Relaxed structures: P-43m Cu3VSe4(100) on P42/nmc HfO2(001)

2 cells of Cu3VSe4(100) on 5 of HfO2(001), with [011] along [120]; the film is strained by +1.6% and +1.6% in the plane and −0.8% along its normal. The learned potential PET-MAD placed the film on the substrate, for up to three pairs of terminations. DFT then relaxed up to 6 Å on each side of the interface, with the rest of the substrate held and the rest of the film rigid, and the same atoms of each slab alone.

The strained slab of P-43m Cu3VSe4(100) alone (24 Cu, 32 Se and 8 V atoms), relaxed in r2SCAN+rVV10:
64
Lattice="3.5642 7.1284 0 -7.1284 3.5642 0 0 0 34.56" pbc="T T F"
Cu -3.761 8.976 6.564
Se -2.817 1.953 7.656
Se -6.441 3.616 7.707
Se -1.138 5.312 7.658
Se -4.644 7.21 7.709
Cu -1.133 0.964 9.026
Cu -4.619 2.707 9.025
V -1.978 3.632 8.994
Cu 0.664 4.558 9.027
Cu -2.822 6.301 9.028
V -3.76 8.978 9.076
Se -0.248 2.768 10.358
Se -3.708 4.497 10.358
Se 1.639 6.279 10.381
Se -2.03 8.115 10.382
Cu -1.975 3.639 11.766
Cu -3.757 8.985 11.788
Se -2.831 1.907 13.183
Se -6.466 3.589 13.185
Se -1.12 5.371 13.185
Se -4.614 7.253 13.183
Cu -1.087 0.965 14.536
Cu -4.648 2.746 14.515
V -1.974 3.639 14.524
Cu 0.698 4.528 14.515
Cu -2.869 6.311 14.536
V -3.757 8.985 14.524
Se -0.245 2.782 15.867
Se -3.706 4.494 15.864
Se 1.64 6.277 15.864
Se -2.028 8.128 15.867
Cu -1.977 3.639 17.276
Cu -3.759 8.985 17.276
Se -2.831 1.907 18.687
Se -6.466 3.589 18.689
Se -1.12 5.371 18.689
Se -4.614 7.253 18.687
Cu -1.087 0.965 20.039
Cu -4.648 2.746 20.019
V -1.974 3.639 20.027
Cu 0.698 4.528 20.019
Cu -2.869 6.311 20.039
V -3.757 8.985 20.027
Se -0.245 2.782 21.37
Se -3.706 4.494 21.367
Se 1.64 6.277 21.367
Se -2.028 8.128 21.37
Cu -1.977 3.639 22.779
Cu -3.759 8.985 22.779
Se -2.839 1.913 24.185
Se -6.462 3.583 24.206
Se -1.116 5.369 24.183
Se -4.619 7.261 24.208
Cu -1.116 0.939 25.544
Cu -4.657 2.707 25.539
V -1.975 3.642 25.482
Cu 0.703 4.582 25.536
Cu -2.832 6.346 25.547
V -3.757 8.988 25.573
Se -0.21 2.763 26.864
Se -3.743 4.525 26.859
Se 1.692 6.263 26.906
Se -2.077 8.149 26.909
Cu -1.981 3.639 28.009
